Relaxed point defects in Y3Au3Bi4 (I-43d)

Each is one defect in a periodic cell, named by the atoms that it adds and removes. Nearby atoms may have rearranged, and its site needn't be the most stable one. Unless it was free, the lattice is the bulk crystal's, which may come from another functional.

One Bi vacancy (Au18Bi23Y18, charge +3), relaxed in r2SCAN:
59
Lattice="0 -10.1148 0 0 0 10.1148 -15.1723 -5.0574 5.0574" pbc="T T T"
Bi -0.866 -6.163 1.01
Bi -3.37 -1.621 1.568
Y -6.378 -10.134 2.528
Au -1.254 -10.071 2.547
Y -3.865 -5.067 2.507
Bi -3.468 -8.495 3.392
Bi -6.701 -6.657 3.47
Y -10.069 -7.628 3.839
Au -5.016 -2.5 3.764
Y -0.007 -7.598 3.955
Bi -0.954 -4.179 4.121
Bi -9.223 -11.01 4.154
Bi -11.231 -4.065 4.168
Y -12.601 -11.223 5.029
Au -12.594 -6.321 5.026
Au -2.567 -6.345 5.042
Au -7.533 -8.857 5.066
Y -7.573 -3.757 5.068
Y -2.561 -1.234 5.072
Bi -5.942 -11.039 5.971
Bi -4.135 -4.133 5.961
Au -0.047 -2.497 6.244
Au -10.142 -12.641 6.291
Y -15.134 -7.714 6.349
Y -5.034 -7.578 6.393
Bi -11.791 -8.487 6.712
Bi -1.648 -8.507 6.731
Bi -8.46 -6.675 6.679
Y -1.27 -5.053 7.533
Au -13.919 -10.199 7.65
Au -3.787 -10.191 7.648
Y -8.864 -10.114 7.57
Y -11.26 -5.098 7.581
Au -6.312 -5.005 7.577
Bi -11.725 -11.743 8.473
Bi -8.514 -3.431 8.459
Bi -1.531 -1.593 8.553
Au -10.079 -7.587 8.851
Y -5.028 -2.566 8.918
Bi -14.215 -5.911 9.015
Bi -5.999 -9.227 9.187
Bi -4.183 -5.958 9.229
Au -12.565 -13.924 10.058
Au -7.582 -11.399 10.094
Y -12.628 -8.835 10.094
Y -2.651 -8.793 10.077
Y -7.601 -6.26 10.124
Au -2.424 -3.877 10.134
Bi -9.176 -9.191 11.013
Bi -11.026 -5.988 11.037
Y -10.084 -12.629 11.36
Au -5.139 -7.596 11.383
Bi -13.484 -11.775 11.743
Bi -6.74 -3.432 11.782
Y -13.89 -5.065 12.502
Au -11.363 -10.062 12.587
Au -8.934 -5.063 12.74
Bi -13.593 -8.47 13.498
Au -15.119 -12.601 13.93

One Bi vacancy (Au18Bi23Y18, charge -3), relaxed in r2SCAN:
59
Lattice="0 -10.1148 0 0 0 10.1148 -15.1723 -5.0574 5.0574" pbc="T T T"
Bi -0.871 -6.043 0.898
Bi -3.402 -1.592 1.653
Au -1.142 -9.919 2.364
Y -6.327 -10.119 2.529
Y -3.82 -5.063 2.506
Bi -6.657 -6.697 3.416
Bi -3.46 -8.501 3.485
Y -10.107 -7.567 3.808
Y -0.053 -7.632 3.823
Au -5.035 -2.496 3.807
Bi -9.228 -11.038 4.125
Bi -0.936 -4.144 4.117
Bi -11.118 -4.207 4.164
Y -12.685 -11.395 4.934
Y -7.573 -3.79 5.023
Y -2.453 -1.2 5.028
Au -7.585 -8.861 5.08
Au -2.534 -6.291 5.055
Au -12.808 -6.246 5.177
Bi -5.981 -11.036 6.006
Bi -4.133 -4.116 5.987
Au -10.137 -12.698 6.278
Y -5.055 -7.59 6.31
Au -0.002 -2.559 6.333
Y -15.16 -7.414 6.398
Bi -11.713 -8.522 6.647
Bi -1.637 -8.46 6.689
Bi -8.501 -6.652 6.665
Y -8.939 -10.16 7.566
Au -13.928 -10.133 7.561
Au -3.775 -10.14 7.606
Y -11.503 -5.136 7.554
Y -1.244 -5.075 7.64
Au -6.326 -5.005 7.572
Bi -11.813 -11.834 8.429
Bi -8.56 -3.473 8.494
Bi -1.602 -1.61 8.518
Au -10.1 -7.568 8.841
Y -5.002 -2.522 8.908
Bi -5.987 -9.217 9.181
Bi -4.148 -5.964 9.197
Bi -14.32 -5.929 9.193
Y -12.674 -8.854 10.042
Au -7.595 -11.411 10.081
Y -2.341 -8.812 10.105
Y -7.548 -6.326 10.121
Au -12.649 -13.942 10.176
Au -2.457 -3.798 10.156
Bi -9.163 -9.199 10.988
Bi -11.031 -6.005 11.055
Y -10.139 -12.689 11.407
Au -4.991 -7.642 11.352
Bi -13.534 -11.658 11.696
Bi -6.668 -3.439 11.736
Au -11.351 -10.035 12.582
Au -8.853 -5.056 12.67
Y -13.934 -5.062 12.778
Bi -13.55 -8.498 13.565
Au -15.013 -12.793 13.982

One Bi vacancy (Au18Bi23Y18, charge -1), relaxed in r2SCAN:
59
Lattice="0 -10.1148 0 0 0 10.1148 -15.1723 -5.0574 5.0574" pbc="T T T"
Bi -0.828 -6.087 0.907
Bi -3.398 -1.615 1.653
Au -1.144 -9.974 2.359
Y -6.344 -10.131 2.545
Y -3.859 -5.068 2.535
Bi -6.683 -6.688 3.417
Bi -3.45 -8.524 3.48
Y -10.091 -7.574 3.798
Y -0.067 -7.638 3.797
Au -5.029 -2.486 3.815
Bi -9.229 -11.017 4.13
Bi -0.952 -4.155 4.123
Bi -11.181 -4.117 4.129
Y -12.651 -11.304 5
Y -7.573 -3.791 5.039
Y -2.481 -1.205 5.041
Au -7.569 -8.856 5.079
Au -2.532 -6.313 5.063
Au -12.716 -6.235 5.086
Bi -5.971 -11.033 6.024
Bi -4.14 -4.128 5.989
Au -10.128 -12.684 6.272
Y -5.045 -7.603 6.339
Au -0.043 -2.565 6.313
Y -15.161 -7.472 6.372
Bi -11.783 -8.469 6.642
Bi -1.63 -8.486 6.714
Bi -8.489 -6.662 6.677
Y -8.883 -10.15 7.583
Au -3.763 -10.162 7.635
Au -13.932 -10.127 7.625
Y -11.395 -5.105 7.559
Y -1.256 -5.087 7.634
Au -6.319 -5.025 7.588
Bi -11.771 -11.765 8.43
Bi -8.543 -3.46 8.48
Bi -1.588 -1.629 8.542
Au -10.126 -7.578 8.83
Y -5.01 -2.551 8.908
Bi -5.98 -9.237 9.193
Bi -4.152 -5.995 9.22
Bi -14.306 -5.928 9.158
Au -12.631 -13.912 10.087
Au -7.596 -11.412 10.1
Y -12.674 -8.802 10.085
Y -2.4 -8.827 10.135
Y -7.556 -6.32 10.131
Au -2.48 -3.84 10.172
Bi -9.182 -9.187 10.995
Bi -11.027 -5.97 11.032
Y -10.118 -12.659 11.388
Au -5.026 -7.656 11.378
Bi -13.519 -11.714 11.708
Bi -6.688 -3.447 11.762
Au -11.371 -10.053 12.579
Y -13.929 -5.069 12.576
Au -8.888 -5.044 12.701
Bi -13.571 -8.473 13.544
Au -15.003 -12.765 13.956

One interstitial Bi atom (Au18Bi25Y18, charge +1), relaxed in r2SCAN:
61
Lattice="0 -10.1148 0 0 0 10.1148 -15.1723 -5.0574 5.0574" pbc="T T T"
Bi -3.36 -1.675 1.62
Bi -1.742 -6.747 1.688
Y -6.478 -10.144 2.473
Y -4.083 -4.95 2.536
Au -1.278 -9.955 2.585
Bi -6.707 -6.719 3.45
Bi -3.663 -8.718 3.565
Au -5.111 -2.371 3.76
Y -10.007 -7.602 3.906
Bi -0.964 -4.252 4.082
Bi -9.208 -11.027 4.157
Bi -10.991 -4.248 4.157
Au -2.732 -6.385 4.928
Y -12.393 -11.571 4.991
Y -7.546 -3.846 5.047
Au -7.517 -8.887 5.108
Y -2.5 -1.34 5.055
Au -12.677 -6.302 5.15
Bi -4.274 -4.112 5.913
Bi -14.243 -14.212 6.009
Bi -6.026 -11.086 6.034
Au -10.004 -12.753 6.315
Au -0.058 -2.67 6.272
Y -5.081 -7.608 6.43
Y -15.104 -7.348 6.561
Bi -11.756 -8.516 6.715
Bi -1.699 -8.467 6.693
Bi -8.498 -6.697 6.689
Y -1.533 -5.095 7.326
Au -3.808 -10.227 7.513
Au -13.942 -10.236 7.603
Y -8.917 -10.127 7.559
Y -11.41 -5.1 7.639
Au -6.328 -5.069 7.64
Bi -11.731 -11.815 8.433
Bi -1.651 -1.717 8.446
Bi -8.533 -3.517 8.513
Au -0.091 -7.663 8.893
Au -10.088 -7.588 8.854
Y -5.028 -2.59 8.887
Y -15.07 -12.675 9.113
Bi -5.98 -9.278 9.165
Bi -4.17 -6.06 9.234
Bi -14.294 -5.92 9.324
Au -7.62 -11.422 10.022
Y -2.566 -9.119 10.034
Y -12.618 -8.995 9.997
Y -7.538 -6.379 10.109
Au -12.513 -13.937 10.211
Au -2.576 -3.888 10.15
Bi -9.183 -9.23 10.988
Bi -11.031 -6.058 11.064
Y -10.059 -12.67 11.42
Au -5.086 -7.703 11.395
Bi -6.757 -3.408 11.738
Bi -13.502 -11.774 11.809
Au -11.328 -10.14 12.585
Au -8.852 -5.146 12.614
Y -14.03 -4.974 12.653
Bi -13.229 -8.161 13.235
Bi -15.015 -9.964 14.984

One interstitial Bi atom (Au18Bi25Y18, charge +3), relaxed in r2SCAN:
61
Lattice="0 -10.1148 0 0 0 10.1148 -15.1723 -5.0574 5.0574" pbc="T T T"
Bi -3.373 -1.607 1.626
Bi -1.693 -7.133 1.779
Y -6.513 -10.15 2.443
Y -4.051 -4.93 2.489
Au -1.307 -9.935 2.612
Bi -6.692 -6.689 3.468
Bi -3.789 -8.743 3.597
Au -5.114 -2.41 3.736
Y -10.011 -7.622 3.884
Bi -0.938 -4.254 4.054
Bi -9.201 -11.025 4.159
Bi -11.032 -4.203 4.187
Au -2.721 -6.401 4.913
Y -12.393 -11.493 5.038
Y -2.481 -1.408 5.042
Au -7.518 -8.875 5.086
Au -12.629 -6.327 5.105
Y -7.548 -3.83 5.066
Bi -4.256 -4.149 5.872
Bi -14.193 -14.208 5.98
Bi -6.041 -11.093 5.986
Au -10.009 -12.716 6.328
Y -5.092 -7.587 6.452
Y -15.108 -7.351 6.528
Bi -11.735 -8.492 6.703
Bi -1.682 -8.467 6.674
Bi -8.469 -6.686 6.688
Y -1.499 -5.071 7.293
Au -3.82 -10.253 7.418
Au -13.88 -10.174 7.601
Y -8.895 -10.102 7.571
Y -11.379 -5.081 7.637
Au -6.312 -5.043 7.647
Bi -1.662 -1.753 8.392
Bi -11.703 -11.79 8.462
Bi -8.53 -3.515 8.512
Au -0.066 -7.679 8.868
Au -10.102 -7.549 8.852
Y -5.068 -2.565 8.858
Y -14.965 -12.588 9.217
Bi -5.974 -9.265 9.166
Bi -4.144 -6.022 9.234
Bi -14.299 -5.854 9.27
Y -2.639 -9.17 9.889
Au -7.622 -11.416 10.005
Y -12.59 -8.967 10.039
Y -7.554 -6.37 10.117
Bi -0.05 -5.037 10.067
Au -12.478 -13.938 10.229
Au -2.634 -3.831 10.178
Bi -9.2 -9.226 10.971
Bi -11.025 -6.063 11.097
Au -15.167 -7.697 11.283
Y -10.046 -12.656 11.427
Au -5.077 -7.641 11.384
Bi -6.758 -3.415 11.717
Bi -13.46 -11.78 11.86
Au -11.327 -10.095 12.616
Y -14.018 -5.026 12.64
Au -8.862 -5.127 12.662
Bi -13.384 -8.306 13.366

One interstitial Bi atom (Au18Bi25Y18, charge -1), relaxed in r2SCAN:
61
Lattice="0 -10.1148 0 0 0 10.1148 -15.1723 -5.0574 5.0574" pbc="T T T"
Bi -3.394 -1.668 1.625
Bi -1.706 -6.651 1.684
Y -6.458 -10.142 2.496
Au -1.293 -10.027 2.63
Y -4.098 -4.976 2.563
Bi -6.716 -6.724 3.46
Bi -3.682 -8.752 3.573
Au -5.123 -2.392 3.776
Y -10.028 -7.574 3.885
Bi -9.2 -11.031 4.145
Bi -11.006 -4.246 4.128
Bi -0.981 -4.216 4.109
Au -2.733 -6.407 4.939
Y -12.396 -11.544 4.96
Y -7.552 -3.853 5.028
Au -7.546 -8.892 5.124
Au -12.718 -6.302 5.141
Y -2.481 -1.358 5.072
Bi -4.256 -4.109 5.928
Bi -14.271 -14.207 6.026
Bi -6.027 -11.094 6.047
Au -10.025 -12.761 6.301
Au -0.058 -2.695 6.321
Y -5.08 -7.63 6.423
Y -15.127 -7.41 6.599
Bi -11.792 -8.511 6.688
Bi -1.678 -8.488 6.7
Bi -8.497 -6.676 6.66
Y -1.504 -5.118 7.334
Au -3.796 -10.212 7.533
Au -13.973 -10.279 7.648
Y -8.933 -10.132 7.562
Y -11.442 -5.087 7.631
Au -6.324 -5.073 7.614
Bi -11.713 -11.785 8.448
Bi -8.518 -3.503 8.496
Bi -1.643 -1.691 8.498
Au -10.09 -7.581 8.814
Au -0.062 -7.677 8.887
Y -5.019 -2.578 8.855
Y -15.093 -12.728 9.082
Bi -5.981 -9.245 9.169
Bi -4.17 -6.053 9.223
Bi -14.275 -5.943 9.344
Au -7.591 -11.406 10.019
Y -12.594 -8.924 9.991
Y -2.532 -9.08 10.09
Y -7.529 -6.358 10.092
Au -12.515 -13.912 10.204
Au -2.621 -3.9 10.195
Bi -9.165 -9.209 10.96
Bi -11.009 -6.035 11.028
Y -10.034 -12.676 11.391
Au -5.072 -7.687 11.406
Bi -6.744 -3.41 11.715
Bi -13.517 -11.731 11.777
Au -11.293 -10.163 12.543
Au -8.842 -5.142 12.592
Y -14.011 -5.012 12.645
Bi -13.207 -8.221 13.236
Bi -15.042 -9.965 14.991

One interstitial Bi atom (Au18Bi25Y18, charge +2, atomic moments summing to 0.8 μB), relaxed in r2SCAN:
61
Lattice="0 -10.1148 0 0 0 10.1148 -15.1723 -5.0574 5.0574" pbc="T T T"
Bi -3.357 -1.635 1.619
Bi -1.743 -6.96 1.794
Y -6.505 -10.15 2.451
Y -4.072 -4.933 2.494
Au -1.292 -9.918 2.585
Bi -6.7 -6.702 3.454
Bi -3.751 -8.766 3.6
Au -5.107 -2.389 3.742
Y -10.019 -7.61 3.889
Bi -0.946 -4.248 4.076
Bi -9.206 -11.027 4.159
Bi -11.013 -4.219 4.167
Au -2.736 -6.403 4.917
Y -12.393 -11.521 5.018
Y -2.478 -1.373 5.047
Au -7.519 -8.879 5.09
Au -12.649 -6.316 5.118
Y -7.548 -3.835 5.052
Bi -4.259 -4.133 5.882
Bi -14.218 -14.215 5.991
Bi -6.028 -11.086 6.006
Au -10.012 -12.735 6.322
Au -0.004 -2.649 6.252
Y -5.087 -7.596 6.446
Y -15.11 -7.342 6.535
Bi -11.741 -8.501 6.707
Bi -1.684 -8.467 6.679
Bi -8.479 -6.69 6.684
Y -1.509 -5.079 7.298
Au -3.809 -10.238 7.466
Au -13.902 -10.183 7.604
Y -8.903 -10.113 7.56
Y -11.4 -5.091 7.635
Au -6.316 -5.05 7.639
Bi -11.714 -11.795 8.449
Bi -1.65 -1.732 8.417
Bi -8.534 -3.52 8.51
Au -0.06 -7.683 8.865
Au -10.09 -7.562 8.85
Y -5.051 -2.57 8.867
Y -14.992 -12.629 9.18
Bi -5.976 -9.276 9.163
Bi -4.157 -6.04 9.237
Bi -14.299 -5.884 9.291
Au -7.626 -11.421 10.007
Y -2.597 -9.13 9.954
Y -12.602 -8.967 10.029
Y -7.546 -6.372 10.115
Au -12.483 -13.941 10.218
Au -2.617 -3.848 10.153
Bi -9.191 -9.227 10.975
Bi -11.029 -6.067 11.084
Y -10.051 -12.661 11.426
Au -5.09 -7.683 11.39
Bi -6.762 -3.41 11.726
Bi -13.466 -11.78 11.836
Au -11.325 -10.102 12.605
Au -8.859 -5.135 12.639
Y -14.006 -5.021 12.645
Bi -13.344 -8.28 13.347
Bi -15.163 -10.064 15.085

One interstitial Bi atom (Au18Bi25Y18, charge +4, atomic moments summing to 0.8 μB), relaxed in r2SCAN:
61
Lattice="0 -10.1148 0 0 0 10.1148 -15.1723 -5.0574 5.0574" pbc="T T T"
Bi -3.37 -1.599 1.619
Bi -1.694 -7.033 1.907
Y -4.088 -4.906 2.427
Y -6.53 -10.159 2.454
Au -1.304 -9.906 2.597
Bi -6.69 -6.703 3.46
Bi -3.787 -8.762 3.587
Au -5.108 -2.401 3.737
Y -10.025 -7.628 3.892
Bi -0.919 -4.22 4.057
Bi -9.2 -11.029 4.169
Bi -11.037 -4.213 4.191
Au -2.676 -6.406 4.838
Y -12.374 -11.491 5.051
Au -7.521 -8.881 5.096
Au -12.641 -6.331 5.116
Y -7.547 -3.832 5.054
Y -2.479 -1.388 5.053
Bi -4.23 -4.177 5.834
Bi -14.211 -14.204 5.971
Bi -6.03 -11.097 5.991
Au -10.011 -12.734 6.329
Y -5.095 -7.574 6.427
Y -15.137 -7.341 6.495
Bi -11.755 -8.508 6.709
Bi -1.699 -8.471 6.657
Bi -8.468 -6.687 6.685
Y -1.507 -5.06 7.271
Au -3.819 -10.257 7.47
Au -13.899 -10.22 7.604
Y -8.901 -10.112 7.57
Y -11.368 -5.096 7.638
Au -6.303 -5.041 7.617
Bi -1.635 -1.713 8.408
Bi -11.697 -11.803 8.468
Bi -8.518 -3.521 8.508
Au -10.101 -7.565 8.845
Au -0.116 -7.668 8.872
Y -5.074 -2.562 8.865
Bi -5.973 -9.268 9.152
Bi -4.155 -6.004 9.229
Bi -14.301 -5.872 9.246
Y -14.919 -12.641 9.262
Y -2.648 -9.102 9.914
Au -7.621 -11.41 9.998
Y -12.586 -8.992 10.042
Y -7.566 -6.359 10.117
Bi -0.053 -5.058 10.07
Au -2.614 -3.81 10.141
Au -12.453 -13.961 10.244
Bi -9.204 -9.227 10.972
Bi -11.02 -6.086 11.099
Au -15.163 -7.675 11.294
Y -10.035 -12.654 11.429
Au -5.086 -7.655 11.374
Bi -6.772 -3.402 11.722
Bi -13.452 -11.802 11.884
Au -11.326 -10.103 12.62
Y -14.009 -5.028 12.646
Au -8.867 -5.132 12.672
Bi -13.387 -8.315 13.373

One interstitial Y atom (Au18Bi24Y19, charge +3), relaxed in r2SCAN:
61
Lattice="0 -10.1148 0 0 0 10.1148 -15.1723 -5.0574 5.0574" pbc="T T T"
Bi -0.845 -5.957 0.836
Bi -3.555 -1.68 1.545
Au -1.305 -10.22 2.47
Y -6.067 -9.817 2.519
Bi -7.78 -12.408 2.749
Y -3.36 -5.119 2.666
Bi -3.357 -8.414 3.38
Bi -6.706 -6.572 3.399
Y -10.081 -7.478 3.592
Y -0.004 -7.645 3.694
Au -5.042 -2.773 3.661
Bi -10.918 -4.213 4.067
Bi -0.814 -4.175 4.166
Bi -9.587 -10.626 4.535
Y -12.714 -11.558 5.028
Au -7.489 -8.812 5.02
Au -12.585 -6.345 4.951
Y -2.508 -1.262 5.007
Au -2.438 -6.327 5.184
Y -7.558 -4.069 5.299
Bi -5.87 -11.003 5.806
Bi -14.288 -14.341 5.906
Bi -4.198 -4.197 5.945
Au -10.008 -12.79 6.318
Y -15.142 -7.591 6.269
Y -5.048 -7.577 6.312
Bi -11.746 -8.574 6.527
Bi -1.558 -8.541 6.617
Bi -8.455 -6.759 6.734
Au -13.883 -10.166 7.538
Au -3.741 -10.005 7.507
Y -11.422 -5.136 7.497
Y -1.178 -5.034 7.588
Y -8.67 -10.163 7.667
Au -6.313 -5.079 7.843
Bi -11.742 -11.799 8.383
Y -4.894 -2.356 8.478
Bi -1.611 -1.609 8.464
Bi -8.484 -3.475 8.601
Au -10.247 -7.759 8.758
Bi -14.287 -6.054 9.127
Bi -4.03 -5.972 9.142
Bi -5.852 -9.199 9.267
Au -12.727 -13.966 9.981
Y -7.8 -6.736 10.035
Au -7.289 -11.511 10.111
Y -12.673 -8.917 10.072
Y -2.473 -8.863 10.108
Au -2.539 -3.769 10.075
Bi -9.211 -9.4 10.932
Bi -11.11 -6.018 10.895
Y -6.111 -4.07 11.066
Y -10.348 -12.691 11.158
Au -15.155 -7.577 11.358
Au -5.019 -7.291 11.373
Bi -13.565 -11.773 11.693
Au -8.764 -5.031 12.28
Au -11.404 -10.12 12.534
Y -13.909 -5.089 12.589
Bi -13.547 -8.524 13.492
Au -15.169 -12.704 13.86

One interstitial Y atom (Au18Bi24Y19, charge +2, atomic moments summing to 0.7 μB), relaxed in r2SCAN:
61
Lattice="0 -10.1148 0 0 0 10.1148 -15.1723 -5.0574 5.0574" pbc="T T T"
Bi -0.855 -5.958 0.84
Bi -3.555 -1.659 1.543
Au -1.3 -10.217 2.47
Y -6.079 -9.825 2.534
Bi -7.823 -12.391 2.746
Y -3.408 -5.119 2.665
Bi -3.363 -8.421 3.382
Bi -6.706 -6.59 3.422
Y -10.07 -7.472 3.593
Y -0.006 -7.64 3.688
Au -5.045 -2.783 3.66
Bi -10.914 -4.21 4.064
Bi -0.826 -4.185 4.166
Bi -9.608 -10.614 4.546
Y -12.716 -11.56 5.029
Au -7.505 -8.817 5.026
Au -12.577 -6.345 4.957
Y -2.524 -1.271 4.992
Au -2.414 -6.348 5.19
Y -7.517 -4.052 5.275
Bi -5.875 -11.005 5.81
Bi -14.286 -14.341 5.903
Bi -4.171 -4.215 5.956
Au -9.986 -12.798 6.314
Y -15.139 -7.59 6.267
Y -5.045 -7.566 6.312
Bi -11.751 -8.57 6.533
Bi -1.539 -8.56 6.613
Bi -8.461 -6.747 6.728
Au -13.887 -10.167 7.536
Au -3.737 -10.007 7.495
Y -11.415 -5.131 7.502
Y -1.192 -5.027 7.588
Y -8.653 -10.153 7.671
Au -6.311 -5.082 7.829
Bi -11.738 -11.799 8.372
Y -4.88 -2.365 8.486
Bi -1.61 -1.612 8.468
Bi -8.472 -3.477 8.602
Au -10.243 -7.758 8.759
Au 0 -7.638 8.803
Bi -14.28 -6.056 9.122
Bi -4.035 -5.977 9.15
Bi -5.843 -9.21 9.265
Au -12.734 -13.962 9.977
Y -7.782 -6.736 10.033
Au -7.296 -11.514 10.113
Y -12.675 -8.913 10.07
Y -2.486 -8.866 10.107
Au -2.542 -3.768 10.095
Bi -9.207 -9.397 10.93
Bi -11.109 -6.018 10.894
Y -10.351 -12.687 11.145
Y -6.094 -4.062 11.083
Au -15.163 -7.567 11.349
Au -5.035 -7.311 11.38
Bi -13.568 -11.766 11.691
Au -8.755 -5.035 12.272
Au -11.409 -10.11 12.528
Y -13.903 -5.087 12.592
Bi -13.556 -8.516 13.485

Bi in place of one Au atom (Au17Bi25Y18, charge -2), loosely relaxed in r2SCAN:
60
Lattice="0 -10.1148 0 0 0 10.1148 -15.1723 -5.0574 5.0574" pbc="T T T"
Bi -0.882 -5.948 0.935
Bi -3.453 -1.502 1.527
Y -6.414 -10.079 2.476
Au -1.232 -10.096 2.498
Y -3.809 -4.979 2.549
Bi -3.407 -8.457 3.328
Bi -6.649 -6.663 3.481
Y -10.172 -7.588 3.749
Au -5.044 -2.376 3.694
Bi -9.216 -11.041 4.117
Bi -11.121 -4.094 4.135
Bi -0.907 -4.115 4.132
Au -12.676 -6.302 5.012
Au -2.512 -6.292 5.039
Y -2.478 -1.23 5.026
Y -12.635 -11.301 5.075
Au -7.606 -8.854 5.054
Y -7.414 -3.799 5.265
Bi -4.04 -3.95 5.847
Bi -14.25 -14.22 5.966
Bi -6 -11.053 5.983
Y -4.887 -7.895 6.102
Au -10.145 -12.617 6.289
Y -15.107 -7.572 6.369
Bi -8.86 -6.69 6.501
Bi -11.789 -8.47 6.681
Bi -1.625 -8.498 6.677
Au -13.901 -10.119 7.61
Y -8.962 -10.074 7.586
Y -11.458 -5.001 7.591
Y -1.273 -5.026 7.572
Au -3.789 -10.248 7.672
Bi -6.256 -5.746 7.797
Bi -8.561 -3.396 8.449
Bi -11.718 -11.718 8.511
Bi -1.559 -1.633 8.488
Y -5.089 -2.763 8.75
Y -15.134 -12.597 8.859
Au -10.159 -7.522 8.876
Bi -6.013 -9.16 9.118
Bi -14.265 -5.936 9.206
Bi -3.762 -6.041 9.344
Au -7.49 -11.38 10.021
Au -12.629 -13.886 10.147
Y -12.65 -8.837 10.094
Y -2.439 -8.839 10.098
Au -2.444 -3.713 10.209
Y -7.797 -6.363 10.363
Bi -9.246 -9.258 10.988
Bi -11.048 -5.942 11.107
Y -10.078 -12.622 11.33
Au -5.135 -7.585 11.332
Au -15.122 -7.587 11.359
Bi -13.573 -11.676 11.687
Bi -6.718 -3.435 11.717
Au -11.405 -10.105 12.615
Y -13.967 -5.021 12.628
Au -8.853 -4.989 12.86
Bi -13.586 -8.5 13.55
Au -15.105 -12.583 13.891

Bi in place of one Au atom (Au17Bi25Y18, charge -1, atomic moments summing to 0.7 μB), relaxed in r2SCAN:
60
Lattice="0 -10.1148 0 0 0 10.1148 -15.1723 -5.0574 5.0574" pbc="T T T"
Bi -0.885 -5.952 0.937
Bi -3.457 -1.547 1.569
Y -6.397 -10.096 2.496
Au -1.232 -10.116 2.507
Y -3.804 -5.002 2.538
Bi -3.404 -8.472 3.315
Bi -6.646 -6.658 3.474
Y -10.166 -7.581 3.741
Au -5.06 -2.443 3.739
Bi -9.231 -11.022 4.127
Bi -11.118 -4.081 4.123
Bi -0.935 -4.11 4.143
Au -12.661 -6.296 5.012
Au -2.496 -6.315 5.033
Y -2.497 -1.222 5.035
Y -12.643 -11.292 5.076
Au -7.597 -8.846 5.051
Y -7.528 -3.743 5.176
Bi -4.053 -4.024 5.898
Bi -14.251 -14.23 5.972
Bi -5.995 -11.05 5.982
Y -4.857 -7.915 6.075
Au -10.167 -12.614 6.3
Y -15.101 -7.578 6.36
Bi -8.858 -6.681 6.497
Bi -11.789 -8.461 6.69
Bi -1.616 -8.509 6.686
Au -13.911 -10.111 7.619
Y -8.974 -10.064 7.578
Y -11.459 -4.989 7.598
Y -1.246 -5.048 7.583
Au -3.784 -10.242 7.682
Bi -6.218 -5.726 7.703
Bi -8.532 -3.385 8.428
Bi -11.732 -11.711 8.522
Bi -1.56 -1.635 8.502
Y -5.068 -2.68 8.807
Y -15.132 -12.611 8.862
Au -10.149 -7.513 8.873
Bi -6.01 -9.159 9.126
Bi -14.265 -5.945 9.211
Bi -3.763 -6.062 9.351
Au -7.527 -11.36 10.033
Au -12.637 -13.887 10.149
Y -2.434 -8.852 10.112
Y -12.652 -8.828 10.098
Au -2.441 -3.728 10.197
Y -7.761 -6.333 10.329
Bi -9.233 -9.226 10.99
Bi -11.039 -5.936 11.093
Y -10.086 -12.613 11.327
Au -5.143 -7.592 11.333
Au -15.139 -7.58 11.364
Bi -13.566 -11.678 11.696
Bi -6.714 -3.424 11.707
Au -11.399 -10.096 12.606
Y -13.961 -5.028 12.632
Au -8.859 -4.994 12.822
Bi -13.577 -8.492 13.544
Au -15.096 -12.594 13.901

Y in place of one Bi atom (Au18Bi23Y19, charge +2), relaxed in r2SCAN:
60
Lattice="0 -10.1148 0 0 0 10.1148 -15.1723 -5.0574 5.0574" pbc="T T T"
Bi -0.884 -6.067 0.918
Y -0.026 -2.472 1.328
Bi -3.381 -1.581 1.685
Au -1.15 -9.89 2.336
Y -6.355 -10.147 2.534
Y -3.898 -5.074 2.539
Bi -6.706 -6.698 3.429
Bi -3.478 -8.544 3.499
Y -10.068 -7.61 3.749
Au -5.062 -2.498 3.793
Bi -9.256 -11.059 4.1
Y -0.184 -7.581 4.058
Bi -11.129 -4.179 4.072
Bi -0.966 -4.21 4.136
Y -12.564 -11.038 4.876
Au -7.592 -8.894 5.038
Y -7.586 -3.807 5.027
Au -2.647 -6.307 5.098
Y -2.534 -1.22 5.071
Au -12.765 -6.228 5.176
Bi -5.984 -11.041 6.002
Bi -4.186 -4.109 5.974
Y -13.952 -13.948 6.172
Au -10.213 -12.722 6.225
Au -0.087 -2.586 6.29
Y -5.097 -7.625 6.358
Bi -11.773 -8.485 6.65
Bi -8.452 -6.716 6.653
Bi -1.669 -8.461 6.788
Y -8.857 -10.221 7.531
Au -13.957 -10.18 7.593
Au -3.793 -10.192 7.635
Au -6.33 -5.037 7.584
Y -1.339 -5.018 7.606
Y -11.158 -5.253 7.662
Bi -11.825 -11.824 8.372
Bi -8.535 -3.453 8.429
Bi -1.592 -1.628 8.532
Au -10.047 -7.72 8.826
Y -5.029 -2.573 8.893
Bi -5.991 -9.25 9.192
Bi -4.176 -5.98 9.222
Bi -14.323 -5.949 9.156
Y -12.685 -8.812 10.031
Au -12.634 -13.95 10.057
Au -7.587 -11.437 10.083
Y -2.559 -8.797 10.104
Y -7.548 -6.34 10.103
Au -2.526 -3.811 10.179
Bi -9.139 -9.23 10.999
Bi -11.012 -6.018 10.979
Y -10.102 -12.699 11.34
Au -5.062 -7.639 11.393
Bi -13.512 -11.76 11.697
Bi -6.696 -3.457 11.742
Au -11.37 -10.057 12.463
Y -13.922 -5.128 12.543
Au -8.871 -5.088 12.623
Bi -13.532 -8.397 13.491
Au -14.992 -12.703 13.942
